Relaxed structures from a DFT study of N at the coherent interface of Ir(111) with Ru(0001)

They can include metastable forms and reference structures, such as a clean host or a free molecule. Learned potentials proposed many of the starting structures, and made any amorphous part.

A periodic cell (Ir72NRu48), relaxed in r2SCAN with the first 24 atoms held:
121
Lattice="8.1561 4.7089 0 -8.1561 4.7089 0 0 0 21.8295" pbc="T T T"
Ru -1.365 2.355 18.34
Ru 1.353 2.355 18.34
Ru 4.072 2.355 18.34
Ru -5.443 4.709 18.34
Ru -2.725 4.709 18.34
Ru -0.006 4.709 18.34
Ru 2.713 4.709 18.34
Ru 5.431 4.709 18.34
Ru 8.15 4.709 18.34
Ru -1.365 7.064 18.34
Ru 1.353 7.064 18.34
Ru 4.072 7.064 18.34
Ir -0.006 1.57 20.512
Ir 2.712 1.57 20.512
Ir -4.084 3.924 20.512
Ir -1.365 3.924 20.512
Ir 1.353 3.924 20.512
Ir 4.072 3.924 20.512
Ir 6.791 3.924 20.512
Ir -2.725 6.279 20.512
Ir -0.006 6.279 20.512
Ir 2.713 6.279 20.512
Ir 5.431 6.279 20.512
Ir 1.353 8.633 20.512
Ir 1.355 0.786 0.92
Ir -2.724 3.14 0.921
Ir -0.006 3.138 0.919
Ir 2.714 3.14 0.92
Ir 5.433 3.14 0.918
Ir -4.083 5.494 0.92
Ir -1.365 5.493 0.92
Ir 1.354 5.494 0.92
Ir 4.072 5.495 0.92
Ir 6.792 5.494 0.921
Ir -0.005 7.849 0.921
Ir 2.712 7.849 0.919
Ir -1.366 2.356 3.128
Ir 1.357 2.356 3.127
Ir 4.08 2.359 3.12
Ir -5.441 4.711 3.127
Ir -2.723 4.71 3.128
Ir -0.004 4.703 3.119
Ir 2.714 4.71 3.128
Ir 5.431 4.711 3.127
Ir 8.152 4.71 3.126
Ir -1.363 7.062 3.127
Ir 1.354 7.063 3.128
Ir 4.067 7.068 3.119
Ir -0.006 1.575 5.328
Ir 2.723 1.576 5.322
Ir -4.082 3.922 5.341
Ir -1.365 3.927 5.341
Ir 1.352 3.927 5.341
Ir 4.07 3.922 5.341
Ir 6.786 3.922 5.328
Ir -2.728 6.278 5.341
Ir -0.007 6.267 5.322
Ir 2.715 6.278 5.341
Ir 5.421 6.284 5.322
Ir 1.358 8.63 5.328
Ir 1.385 0.803 7.506
Ir -2.725 3.143 7.549
Ir 2.713 3.143 7.549
Ir -4.081 5.493 7.549
Ir -1.368 5.492 7.55
Ir 1.356 5.492 7.549
Ir 4.069 5.492 7.55
Ir 6.76 5.513 7.507
Ir -0.005 7.812 7.507
Ir -0.005 3.138 7.557
Ir 5.433 3.14 7.556
Ir 2.712 7.85 7.557
Ir 8.15 4.709 9.505
Ir -1.376 2.369 9.793
Ir 1.364 2.37 9.795
Ir 4.073 2.355 9.809
Ir -5.424 4.711 9.795
Ir -2.724 4.708 9.813
Ir -0.006 4.71 9.81
Ir 2.712 4.71 9.813
Ir 5.413 4.711 9.794
Ir -1.372 7.047 9.794
Ir 1.361 7.047 9.793
Ir 4.073 7.063 9.81
N 8.148 4.708 11.369
Ru 2.722 1.575 11.994
Ru -4.079 3.922 11.986
Ru -1.37 3.929 11.987
Ru 1.353 3.93 11.986
Ru 4.063 3.92 11.986
Ru -2.733 6.273 11.986
Ru -0.008 6.266 11.994
Ru 2.715 6.273 11.987
Ru 5.419 6.284 11.994
Ru -0.009 1.728 12.108
Ru 6.65 3.843 12.108
Ru 1.489 8.552 12.108
Ru -1.394 2.37 14.137
Ru 1.381 2.369 14.136
Ru 4.069 2.353 14.126
Ru -5.417 4.726 14.136
Ru -2.726 4.708 14.112
Ru -0.008 4.711 14.125
Ru 2.711 4.708 14.112
Ru 5.402 4.725 14.137
Ru -1.367 7.031 14.137
Ru 1.352 7.031 14.137
Ru 4.073 7.061 14.125
Ru 8.148 4.708 14.161
Ru -0.007 1.577 16.236
Ru -4.079 3.923 16.24
Ru -1.369 3.93 16.24
Ru 1.355 3.929 16.24
Ru 4.065 3.923 16.241
Ru 6.782 3.92 16.237
Ru -2.73 6.274 16.241
Ru 2.716 6.273 16.24
Ru 1.359 8.629 16.236
Ru 2.715 1.572 16.253
Ru -0.008 6.273 16.253
Ru 5.425 6.28 16.253

A periodic cell (Ir72NRu48), relaxed in r2SCAN with the first 24 atoms held:
121
Lattice="8.1561 4.7089 0 -8.1561 4.7089 0 0 0 21.8295" pbc="T T T"
Ru -1.365 2.355 18.34
Ru 1.353 2.355 18.34
Ru 4.072 2.355 18.34
Ru -5.443 4.709 18.34
Ru -2.725 4.709 18.34
Ru -0.006 4.709 18.34
Ru 2.713 4.709 18.34
Ru 5.431 4.709 18.34
Ru 8.15 4.709 18.34
Ru -1.365 7.064 18.34
Ru 1.353 7.064 18.34
Ru 4.072 7.064 18.34
Ir -0.006 1.57 20.512
Ir 2.712 1.57 20.512
Ir -4.084 3.924 20.512
Ir -1.365 3.924 20.512
Ir 1.353 3.924 20.512
Ir 4.072 3.924 20.512
Ir 6.791 3.924 20.512
Ir -2.725 6.279 20.512
Ir -0.006 6.279 20.512
Ir 2.713 6.279 20.512
Ir 5.431 6.279 20.512
Ir 1.353 8.633 20.512
Ir 1.354 0.785 0.924
Ir -2.723 3.14 0.926
Ir -0.005 3.134 0.919
Ir 2.713 3.139 0.925
Ir 5.437 3.143 0.918
Ir -4.084 5.494 0.925
Ir -1.364 5.495 0.925
Ir 1.354 5.495 0.926
Ir 4.073 5.495 0.925
Ir 6.793 5.493 0.924
Ir -0.005 7.851 0.924
Ir 2.709 7.852 0.919
Ir -0.004 0.002 3.139
Ir -1.368 2.357 3.132
Ir 1.359 2.357 3.132
Ir 4.084 2.361 3.12
Ir -5.438 4.713 3.132
Ir -2.722 4.71 3.136
Ir -0.004 4.699 3.121
Ir 2.715 4.711 3.136
Ir 5.43 4.713 3.132
Ir -1.363 7.06 3.132
Ir 1.354 7.06 3.132
Ir 4.064 7.07 3.121
Ir -0.005 1.571 5.345
Ir 2.734 1.582 5.317
Ir -4.087 3.927 5.348
Ir -1.365 3.92 5.348
Ir 1.354 3.92 5.348
Ir 4.076 3.926 5.348
Ir 6.79 3.924 5.344
Ir -2.721 6.281 5.348
Ir -0.006 6.256 5.32
Ir 2.709 6.281 5.348
Ir 5.411 6.29 5.32
Ir 1.355 8.633 5.345
Ir 1.539 0.892 7.506
Ir 6.607 5.601 7.509
Ir -0.005 7.636 7.509
Ir -0.006 3.142 7.575
Ir 5.43 3.139 7.573
Ir -2.745 3.171 7.573
Ir 2.733 3.171 7.574
Ir -4.046 5.496 7.574
Ir -1.382 5.461 7.573
Ir 1.371 5.461 7.573
Ir 4.035 5.497 7.573
Ir 2.715 7.847 7.575
N 8.152 4.71 8.186
Ir -1.369 2.364 9.844
Ir 1.359 2.364 9.843
Ir 4.075 2.357 9.829
Ir -5.432 4.71 9.843
Ir -2.724 4.71 9.827
Ir -0.006 4.706 9.83
Ir 2.714 4.71 9.827
Ir 5.421 4.709 9.844
Ir -1.37 7.055 9.844
Ir 1.36 7.055 9.844
Ir 4.07 7.065 9.83
Ir 8.149 4.708 10.098
Ru 2.713 1.57 12.012
Ru -4.084 3.921 12.008
Ru -1.367 3.926 12.008
Ru 1.35 3.926 12.008
Ru 4.068 3.92 12.007
Ru -2.73 6.277 12.008
Ru -0.008 6.276 12.012
Ru 2.713 6.277 12.008
Ru 5.427 6.279 12.012
Ru -0.008 1.624 12.056
Ru 6.739 3.895 12.056
Ru 1.399 8.605 12.056
Ru -1.373 2.36 14.128
Ru 1.36 2.36 14.128
Ru 4.07 2.353 14.123
Ru -5.436 4.712 14.128
Ru -2.726 4.709 14.117
Ru -0.007 4.71 14.123
Ru 2.711 4.708 14.117
Ru 5.422 4.712 14.128
Ru 8.148 4.708 14.129
Ru -1.368 7.054 14.128
Ru 1.354 7.054 14.128
Ru 4.072 7.063 14.123
Ru -0.007 1.57 16.238
Ru 2.713 1.57 16.241
Ru -4.083 3.924 16.238
Ru -1.367 3.926 16.238
Ru 1.353 3.926 16.238
Ru 4.068 3.923 16.238
Ru 6.788 3.923 16.238
Ru -2.728 6.276 16.238
Ru -0.008 6.276 16.242
Ru 2.713 6.276 16.238
Ru 5.428 6.278 16.242
Ru 1.353 8.632 16.238

A periodic cell (Ir72NRu48), relaxed in r2SCAN with the first 24 atoms held:
121
Lattice="8.1561 4.7089 0 -8.1561 4.7089 0 0 0 21.8295" pbc="T T T"
Ru -1.365 2.355 18.34
Ru 1.353 2.355 18.34
Ru 4.072 2.355 18.34
Ru -5.443 4.709 18.34
Ru -2.725 4.709 18.34
Ru -0.006 4.709 18.34
Ru 2.713 4.709 18.34
Ru 5.431 4.709 18.34
Ru 8.15 4.709 18.34
Ru -1.365 7.064 18.34
Ru 1.353 7.064 18.34
Ru 4.072 7.064 18.34
Ir -0.006 1.57 20.512
Ir 2.712 1.57 20.512
Ir -4.084 3.924 20.512
Ir -1.365 3.924 20.512
Ir 1.353 3.924 20.512
Ir 4.072 3.924 20.512
Ir 6.791 3.924 20.512
Ir -2.725 6.279 20.512
Ir -0.006 6.279 20.512
Ir 2.713 6.279 20.512
Ir 5.431 6.279 20.512
Ir 1.353 8.633 20.512
Ir -2.726 3.139 0.929
Ir -0.009 3.138 0.922
Ir 2.716 3.138 0.921
Ir 5.433 3.138 0.929
Ir -6.802 5.486 0.913
Ir -4.082 5.494 0.929
Ir -1.372 5.499 0.913
Ir 1.354 5.498 0.921
Ir 4.08 5.498 0.913
Ir 6.789 5.494 0.929
Ir -0.005 7.851 0.929
Ir 2.713 7.851 0.929
Ir 1.354 2.321 3.102
Ir -4.083 2.359 3.138
Ir -1.365 2.355 3.144
Ir 4.075 2.355 3.144
Ir -5.439 4.708 3.138
Ir -2.727 4.708 3.138
Ir -0.035 4.727 3.102
Ir 2.743 4.727 3.102
Ir 5.435 4.709 3.138
Ir 8.148 4.708 3.138
Ir -1.364 7.069 3.138
Ir 1.355 7.066 3.144
Ir 1.354 3.925 5.125
Ir -0.011 1.565 5.357
Ir -6.804 3.93 5.364
Ir -4.085 3.925 5.37
Ir -1.372 3.923 5.357
Ir 4.076 3.923 5.358
Ir 6.79 3.923 5.37
Ir -5.441 6.273 5.357
Ir -2.721 6.276 5.364
Ir -0.01 6.284 5.357
Ir 2.713 6.284 5.358
Ir 5.426 6.276 5.364
N 1.351 3.924 7.03
Ir 1.352 0.782 7.587
Ir -2.765 3.138 7.586
Ir -5.427 3.174 7.585
Ir -4.066 5.461 7.586
Ir -1.369 5.495 7.587
Ir 4.073 5.495 7.587
Ir 6.769 5.461 7.586
Ir -2.687 7.846 7.585
Ir -0.026 7.882 7.586
Ir -0.199 3.029 7.678
Ir 2.901 3.029 7.678
Ir 1.352 5.714 7.678
Ir -0.008 0.004 9.849
Ir -5.443 4.714 9.848
Ir -2.723 4.707 9.849
Ir 5.428 4.707 9.849
Ir -1.361 7.063 9.848
Ir 4.067 7.063 9.848
Ir -1.384 2.345 9.889
Ir 1.353 2.351 9.86
Ir -0.01 4.711 9.86
Ir 2.716 4.712 9.86
Ir -4.065 7.052 9.888
Ir 1.353 7.087 9.888
Ru -0.011 1.565 12.022
Ru -6.806 3.941 12.031
Ru -4.088 3.923 12.017
Ru -1.373 3.923 12.022
Ru 1.35 3.923 12.016
Ru 4.073 3.924 12.022
Ru 6.788 3.923 12.017
Ru -5.445 6.273 12.022
Ru -2.712 6.268 12.031
Ru -0.012 6.281 12.022
Ru 2.712 6.28 12.022
Ru 5.412 6.268 12.031
Ru -1.371 2.352 14.125
Ru 1.351 2.356 14.124
Ru 4.072 2.352 14.125
Ru -5.444 4.709 14.127
Ru -2.727 4.707 14.128
Ru -0.006 4.707 14.124
Ru 2.709 4.707 14.125
Ru 5.43 4.707 14.126
Ru 8.146 4.709 14.128
Ru -1.366 7.064 14.127
Ru 1.35 7.065 14.125
Ru 4.069 7.064 14.127
Ru -0.008 1.571 16.239
Ru 2.711 1.57 16.24
Ru -4.086 3.923 16.239
Ru -1.366 3.922 16.239
Ru 1.351 3.923 16.241
Ru 4.07 3.923 16.239
Ru 6.788 3.924 16.239
Ru -2.726 6.278 16.239
Ru -0.007 6.277 16.24
Ru 2.71 6.278 16.239
Ru 5.429 6.278 16.239
Ru 1.352 8.633 16.239

A periodic cell (Ir72NRu48), relaxed in r2SCAN with the first 24 atoms held:
121
Lattice="8.1561 4.7089 0 -8.1561 4.7089 0 0 0 21.8295" pbc="T T T"
Ru -1.365 2.355 18.34
Ru 1.353 2.355 18.34
Ru 4.072 2.355 18.34
Ru -5.443 4.709 18.34
Ru -2.725 4.709 18.34
Ru -0.006 4.709 18.34
Ru 2.713 4.709 18.34
Ru 5.431 4.709 18.34
Ru 8.15 4.709 18.34
Ru -1.365 7.064 18.34
Ru 1.353 7.064 18.34
Ru 4.072 7.064 18.34
Ir -0.006 1.57 20.512
Ir 2.712 1.57 20.512
Ir -4.084 3.924 20.512
Ir -1.365 3.924 20.512
Ir 1.353 3.924 20.512
Ir 4.072 3.924 20.512
Ir 6.791 3.924 20.512
Ir -2.725 6.279 20.512
Ir -0.006 6.279 20.512
Ir 2.713 6.279 20.512
Ir 5.431 6.279 20.512
Ir 1.353 8.633 20.512
Ir 1.353 0.785 0.926
Ir -2.729 3.142 0.919
Ir -0.007 3.14 0.924
Ir 2.714 3.139 0.925
Ir 5.436 3.142 0.919
Ir -4.083 5.496 0.924
Ir -1.365 5.494 0.925
Ir 1.354 5.489 0.919
Ir 4.072 5.495 0.925
Ir 6.79 5.495 0.924
Ir -0.006 7.847 0.924
Ir 2.712 7.848 0.924
Ir -1.371 2.36 3.123
Ir 1.354 2.358 3.131
Ir 4.08 2.359 3.122
Ir -5.44 4.709 3.131
Ir -2.723 4.709 3.135
Ir -0.005 4.711 3.136
Ir 2.713 4.711 3.135
Ir 5.432 4.709 3.136
Ir 8.148 4.708 3.131
Ir -1.365 7.064 3.136
Ir 1.355 7.057 3.123
Ir 4.074 7.064 3.136
Ir -0.031 1.584 5.32
Ir 2.738 1.585 5.319
Ir -1.366 3.928 5.349
Ir 4.072 3.927 5.349
Ir -2.723 6.278 5.349
Ir -0.01 6.277 5.348
Ir 2.715 6.277 5.349
Ir 5.428 6.277 5.348
Ir 1.353 8.605 5.32
Ir -4.083 3.923 5.354
Ir 1.353 3.927 5.354
Ir 6.789 3.924 5.354
Ir 1.354 0.786 7.362
Ir -2.72 3.137 7.571
Ir -0.011 3.147 7.564
Ir 2.716 3.148 7.565
Ir 5.426 3.137 7.572
Ir -4.075 5.494 7.565
Ir -1.366 5.494 7.579
Ir 1.353 5.5 7.571
Ir 4.072 5.494 7.579
Ir 6.782 5.494 7.565
Ir -0.011 7.841 7.565
Ir 2.716 7.841 7.564
N 1.351 0.784 9.275
Ir -1.366 2.354 9.832
Ir 4.071 2.354 9.832
Ir -2.683 4.702 9.832
Ir -0.024 4.748 9.832
Ir 2.727 4.749 9.832
Ir 5.388 4.702 9.833
Ir -1.394 7.03 9.833
Ir 4.096 7.03 9.832
Ir 1.353 7.064 9.832
Ir 1.352 2.586 9.897
Ir -5.244 4.593 9.897
Ir 7.948 4.593 9.899
Ru -0.015 1.572 12.017
Ru 2.715 1.571 12.017
Ru -4.059 3.906 12.043
Ru -1.362 3.922 12.014
Ru 4.061 3.921 12.014
Ru 6.757 3.905 12.044
Ru 1.349 3.956 12.043
Ru -2.733 6.271 12.014
Ru -0.013 6.284 12.014
Ru 2.712 6.284 12.014
Ru 5.432 6.271 12.014
Ru 1.35 8.625 12.017
Ru -1.363 2.35 14.116
Ru 1.35 2.354 14.119
Ru 4.065 2.351 14.117
Ru -5.445 4.707 14.119
Ru -2.718 4.71 14.128
Ru -0.015 4.714 14.128
Ru 2.717 4.715 14.128
Ru 5.42 4.71 14.128
Ru 8.147 4.707 14.119
Ru -1.37 7.054 14.128
Ru 1.35 7.068 14.116
Ru 4.072 7.054 14.128
Ru -0.007 1.568 16.237
Ru 2.71 1.568 16.235
Ru -4.085 3.923 16.235
Ru -1.368 3.921 16.239
Ru 1.351 3.924 16.235
Ru 4.07 3.921 16.239
Ru 6.788 3.923 16.235
Ru -2.729 6.279 16.24
Ru -0.006 6.279 16.24
Ru 2.709 6.278 16.24
Ru 5.431 6.279 16.24
Ru 1.351 8.633 16.237

A periodic cell (Ir72NRu48), relaxed in r2SCAN with the first 24 atoms held:
121
Lattice="8.1561 4.7089 0 -8.1561 4.7089 0 0 0 21.8295" pbc="T T T"
Ru -1.365 2.355 18.34
Ru 1.353 2.355 18.34
Ru 4.072 2.355 18.34
Ru -5.443 4.709 18.34
Ru -2.725 4.709 18.34
Ru -0.006 4.709 18.34
Ru 2.713 4.709 18.34
Ru 5.431 4.709 18.34
Ru 8.15 4.709 18.34
Ru -1.365 7.064 18.34
Ru 1.353 7.064 18.34
Ru 4.072 7.064 18.34
Ir -0.006 1.57 20.512
Ir 2.712 1.57 20.512
Ir -4.084 3.924 20.512
Ir -1.365 3.924 20.512
Ir 1.353 3.924 20.512
Ir 4.072 3.924 20.512
Ir 6.791 3.924 20.512
Ir -2.725 6.279 20.512
Ir -0.006 6.279 20.512
Ir 2.713 6.279 20.512
Ir 5.431 6.279 20.512
Ir 1.353 8.633 20.512
Ir 1.353 0.786 0.922
Ir -2.725 3.14 0.924
Ir -0.006 3.139 0.922
Ir 2.713 3.14 0.923
Ir 5.432 3.14 0.923
Ir -4.083 5.495 0.923
Ir -1.366 5.494 0.922
Ir 1.354 5.495 0.923
Ir 4.072 5.494 0.923
Ir 6.791 5.495 0.922
Ir -0.006 7.849 0.924
Ir 2.712 7.848 0.923
Ir -1.364 2.355 3.132
Ir 1.354 2.355 3.132
Ir 4.072 2.356 3.132
Ir -5.45 4.713 3.125
Ir -2.724 4.71 3.132
Ir -0.006 4.702 3.125
Ir 2.713 4.709 3.132
Ir 5.439 4.714 3.125
Ir 8.151 4.711 3.132
Ir -1.364 7.064 3.132
Ir 1.354 7.064 3.132
Ir 4.073 7.065 3.132
Ir -0.007 1.57 5.348
Ir 2.717 1.572 5.341
Ir -4.093 3.928 5.335
Ir -1.371 3.927 5.34
Ir 1.357 3.928 5.341
Ir 4.079 3.929 5.334
Ir 6.789 3.919 5.341
Ir -2.725 6.279 5.346
Ir -0.007 6.27 5.335
Ir 2.713 6.279 5.346
Ir 5.426 6.28 5.341
Ir 1.353 8.628 5.34
Ir 1.355 0.784 7.549
Ir -2.742 3.15 7.53
Ir -0.007 3.142 7.549
Ir 2.728 3.148 7.53
Ir 6.788 5.493 7.549
Ir -0.006 7.829 7.531
Ir 5.434 3.142 7.557
Ir -4.088 5.496 7.557
Ir -1.366 5.49 7.557
Ir 1.353 5.49 7.557
Ir 4.075 5.496 7.557
Ir 2.708 7.85 7.557
Ir -1.561 2.466 9.726
Ir 1.547 2.467 9.726
Ir -0.008 9.194 9.726
Ir -5.438 4.706 9.819
Ir -2.749 4.742 9.821
Ir -0.007 4.716 9.819
Ir 2.736 4.743 9.822
Ir 5.425 4.706 9.819
Ir -1.383 7.025 9.822
Ir 1.37 7.027 9.821
Ir -4.044 7.067 9.822
Ir 4.03 7.068 9.822
N -0.006 1.57 10.356
Ru 2.719 1.575 12.007
Ru -4.094 3.927 11.998
Ru -1.379 3.927 12.008
Ru 1.36 3.928 12.007
Ru 4.075 3.927 11.997
Ru -2.728 6.277 11.99
Ru -0.009 6.269 11.998
Ru 2.71 6.277 11.99
Ru 5.42 6.285 12.007
Ru -1.366 8.621 12.007
Ru 1.348 8.621 12.008
Ru -0.009 1.568 12.245
Ru 4.073 2.356 14.111
Ru -5.44 4.704 14.116
Ru -2.73 4.71 14.111
Ru -0.009 4.715 14.116
Ru 2.714 4.71 14.11
Ru 5.423 4.705 14.116
Ru -1.367 7.059 14.111
Ru 1.351 7.059 14.111
Ru 4.067 7.064 14.111
Ru -1.407 2.376 14.16
Ru 1.391 2.376 14.158
Ru -0.009 9.372 14.16
Ru -0.007 1.569 16.238
Ru -4.086 3.924 16.234
Ru -1.369 3.932 16.238
Ru 1.353 3.932 16.238
Ru 4.07 3.924 16.235
Ru 6.781 3.918 16.24
Ru -5.437 6.275 16.238
Ru -2.726 6.278 16.234
Ru -0.008 6.278 16.235
Ru 2.712 6.278 16.234
Ru 5.421 6.274 16.24
Ru 1.358 8.627 16.238

A periodic cell (Ir72NRu48), relaxed in r2SCAN with the first 24 atoms held:
121
Lattice="8.1561 4.7089 0 -8.1561 4.7089 0 0 0 21.8295" pbc="T T T"
Ru -1.365 2.355 18.34
Ru 1.353 2.355 18.34
Ru 4.072 2.355 18.34
Ru -5.443 4.709 18.34
Ru -2.725 4.709 18.34
Ru -0.006 4.709 18.34
Ru 2.713 4.709 18.34
Ru 5.431 4.709 18.34
Ru 8.15 4.709 18.34
Ru -1.365 7.064 18.34
Ru 1.353 7.064 18.34
Ru 4.072 7.064 18.34
Ir -0.006 1.57 20.512
Ir 2.712 1.57 20.512
Ir -4.084 3.924 20.512
Ir -1.365 3.924 20.512
Ir 1.353 3.924 20.512
Ir 4.072 3.924 20.512
Ir 6.791 3.924 20.512
Ir -2.725 6.279 20.512
Ir -0.006 6.279 20.512
Ir 2.713 6.279 20.512
Ir 5.431 6.279 20.512
Ir 1.353 8.633 20.512
Ir 1.354 0.785 0.924
Ir -2.724 3.139 0.924
Ir -0.006 3.139 0.925
Ir 2.713 3.14 0.924
Ir 5.431 3.14 0.923
Ir -4.084 5.494 0.924
Ir -1.365 5.494 0.925
Ir 1.353 5.494 0.924
Ir 4.072 5.494 0.925
Ir 6.791 5.494 0.925
Ir -0.006 7.849 0.925
Ir 2.713 7.849 0.925
Ir -1.365 2.356 3.135
Ir 1.354 2.354 3.134
Ir 4.073 2.356 3.136
Ir -5.443 4.71 3.134
Ir -2.726 4.711 3.132
Ir -0.006 4.707 3.132
Ir 2.713 4.707 3.132
Ir 5.434 4.711 3.132
Ir 8.151 4.71 3.135
Ir -1.362 7.065 3.132
Ir 1.354 7.063 3.135
Ir 4.07 7.065 3.132
Ir -0.011 1.572 5.344
Ir 2.716 1.572 5.344
Ir -4.083 3.923 5.342
Ir -1.365 3.926 5.348
Ir 1.352 3.926 5.342
Ir 4.07 3.926 5.348
Ir 6.787 3.922 5.341
Ir -2.725 6.276 5.348
Ir -0.01 6.279 5.348
Ir 2.714 6.278 5.348
Ir 5.43 6.275 5.348
Ir 1.353 8.628 5.344
Ir 1.353 0.785 7.53
Ir -2.724 3.138 7.553
Ir -0.009 3.143 7.557
Ir 2.714 3.143 7.557
Ir 5.43 3.139 7.553
Ir -4.081 5.494 7.557
Ir -1.367 5.494 7.554
Ir 1.353 5.495 7.553
Ir 4.071 5.493 7.554
Ir 6.785 5.495 7.556
Ir -0.008 7.843 7.556
Ir 2.714 7.844 7.557
Ir 1.352 2.461 9.746
Ir -5.352 4.655 9.746
Ir 8.057 4.655 9.743
Ir -1.404 2.374 9.794
Ir 4.108 2.375 9.794
Ir -2.711 4.715 9.82
Ir -0.02 4.718 9.822
Ir 2.725 4.718 9.82
Ir 5.416 4.716 9.82
Ir -1.367 7.047 9.82
Ir 1.351 7.02 9.794
Ir 4.072 7.047 9.822
N 1.349 0.783 10.873
Ru -2.713 1.573 11.999
Ru -0.095 1.619 12.033
Ru 2.795 1.618 12.03
Ru -4.06 3.907 12.009
Ru -1.366 3.906 11.999
Ru 4.068 3.907 11.999
Ru 6.76 3.907 12.008
Ru 1.35 3.954 12.009
Ru -2.742 6.284 11.999
Ru 0.003 6.287 11.999
Ru 2.697 6.287 11.999
Ru 1.351 8.532 12.033
Ru 1.351 2.361 14.131
Ru -5.439 4.704 14.131
Ru -2.724 4.708 14.117
Ru -0.011 4.711 14.117
Ru 2.712 4.711 14.117
Ru 5.425 4.708 14.116
Ru 8.141 4.704 14.131
Ru -1.369 7.059 14.116
Ru 4.072 7.059 14.117
Ru -1.381 2.361 14.151
Ru 4.083 2.361 14.151
Ru 1.351 7.046 14.151
Ru -0.008 1.569 16.233
Ru 2.712 1.569 16.233
Ru -4.082 3.921 16.239
Ru -1.366 3.929 16.238
Ru 1.352 3.928 16.239
Ru 4.071 3.929 16.239
Ru 6.786 3.921 16.239
Ru -2.721 6.275 16.239
Ru -0.014 6.275 16.238
Ru 2.716 6.276 16.238
Ru 5.425 6.274 16.238
Ru 1.351 8.632 16.233

A periodic cell (Ir71NRu48), relaxed in r2SCAN with the first 24 atoms held:
120
Lattice="8.1561 4.7089 0 -8.1561 4.7089 0 0 0 21.8295" pbc="T T T"
Ru -1.365 2.355 18.34
Ru 1.353 2.355 18.34
Ru 4.072 2.355 18.34
Ru -5.443 4.709 18.34
Ru -2.725 4.709 18.34
Ru -0.006 4.709 18.34
Ru 2.713 4.709 18.34
Ru 5.431 4.709 18.34
Ru 8.15 4.709 18.34
Ru -1.365 7.064 18.34
Ru 1.353 7.064 18.34
Ru 4.072 7.064 18.34
Ir -0.006 1.57 20.512
Ir 2.712 1.57 20.512
Ir -4.084 3.924 20.512
Ir -1.365 3.924 20.512
Ir 1.353 3.924 20.512
Ir 4.072 3.924 20.512
Ir 6.791 3.924 20.512
Ir -2.725 6.279 20.512
Ir -0.006 6.279 20.512
Ir 2.713 6.279 20.512
Ir 5.431 6.279 20.512
Ir 1.353 8.633 20.512
Ir 1.356 0.785 0.932
Ir -2.724 3.14 0.931
Ir -0.005 3.14 0.933
Ir 2.714 3.14 0.933
Ir 5.432 3.14 0.934
Ir -4.083 5.494 0.934
Ir -1.364 5.496 0.932
Ir 1.354 5.495 0.933
Ir 4.071 5.493 0.933
Ir 6.791 5.495 0.931
Ir -0.005 7.849 0.934
Ir 2.714 7.849 0.934
Ir -0.005 0.003 3.143
Ir -4.081 2.356 3.143
Ir 1.353 2.356 3.143
Ir 4.074 2.356 3.145
Ir -2.722 4.709 3.143
Ir -0.005 4.709 3.143
Ir 5.434 4.711 3.143
Ir 1.355 7.065 3.145
Ir -1.364 2.356 3.15
Ir -5.437 4.707 3.157
Ir 2.71 4.707 3.157
Ir -1.364 7.07 3.157
Ir -2.721 1.572 5.365
Ir -0.009 1.572 5.364
Ir 2.71 1.574 5.364
Ir -4.082 3.923 5.365
Ir -1.365 3.921 5.364
Ir 1.351 3.923 5.365
Ir 4.077 3.926 5.364
Ir 6.79 3.927 5.365
Ir -2.726 6.274 5.364
Ir -0.005 6.274 5.364
Ir 2.716 6.282 5.364
Ir 1.349 8.635 5.364
Ir -1.365 0.806 7.607
Ir 1.333 0.797 7.582
Ir -5.442 3.146 7.571
Ir -2.707 3.13 7.607
Ir -0.023 3.13 7.605
Ir 2.711 3.145 7.572
Ir -4.088 5.489 7.572
Ir -1.365 5.471 7.582
Ir 1.357 5.49 7.572
Ir 4.092 5.506 7.581
Ir -2.719 7.847 7.571
Ir -0.012 7.848 7.572
Ir 1.372 2.36 9.796
Ir 4.072 2.355 9.828
Ir -5.447 4.713 9.821
Ir -2.74 4.725 9.796
Ir 0.008 4.723 9.796
Ir 2.718 4.712 9.82
Ir 5.427 4.691 9.796
Ir -1.364 7.058 9.821
Ir 1.354 7.064 9.828
Ir 4.054 7.069 9.796
Ir 0 9.397 9.796
N -1.37 2.353 10.982
Ru 0.031 1.546 11.989
Ru 2.703 1.562 11.993
Ru -6.803 3.932 11.993
Ru -4.099 3.931 11.976
Ru 1.365 3.931 11.975
Ru 4.067 3.932 11.993
Ru -1.368 3.969 11.989
Ru -2.718 6.275 11.993
Ru -0.017 6.275 11.993
Ru 2.716 6.271 11.993
Ru 5.388 6.254 11.99
Ru -1.367 8.617 11.976
Ru -4.087 2.36 14.101
Ru -1.367 2.354 14.147
Ru 1.354 2.361 14.1
Ru 4.071 2.354 14.104
Ru -5.445 4.708 14.115
Ru -2.732 4.708 14.101
Ru 0 4.707 14.1
Ru 2.712 4.709 14.113
Ru 5.435 4.704 14.101
Ru 8.145 4.704 14.101
Ru -1.367 7.063 14.115
Ru 1.352 7.063 14.104
Ru -0.003 1.567 16.231
Ru 2.71 1.568 16.228
Ru -4.086 3.924 16.24
Ru -1.367 3.929 16.231
Ru 1.353 3.924 16.239
Ru 4.07 3.924 16.229
Ru 6.789 3.923 16.24
Ru -2.726 6.279 16.228
Ru -0.008 6.278 16.228
Ru 2.712 6.277 16.229
Ru 5.425 6.275 16.233
Ru 1.353 8.632 16.228
